Relaxed crystal structures

Nd2CdO2Se2 (P42/nmc), relaxed in r2SCAN+rVV10:
{"group": "P4_2/nmc", "origin": 2, "cell": {"a": 3.998, "c": 18.568}, "sites": [["Nd", "4d", 0.25, 0.25, 0.0644], ["Cd", "2a", 0.75, 0.25, 0.75], ["O", "4c", 0.75, 0.25, 0.501], ["Se", "4d", 0.25, 0.25, 0.3443]]}

Nd2EuS4 (I-42d), relaxed in r2SCAN+rVV10:
{"group": "I-42d", "cell": {"a": 8.599, "c": 8.569}, "sites": [["Nd", "8d", 0.3724, 0.25, 0.125], ["Eu", "4a", 0, 0, 0], ["S", "16e", 0.075, 0.175, 0.3043]]}
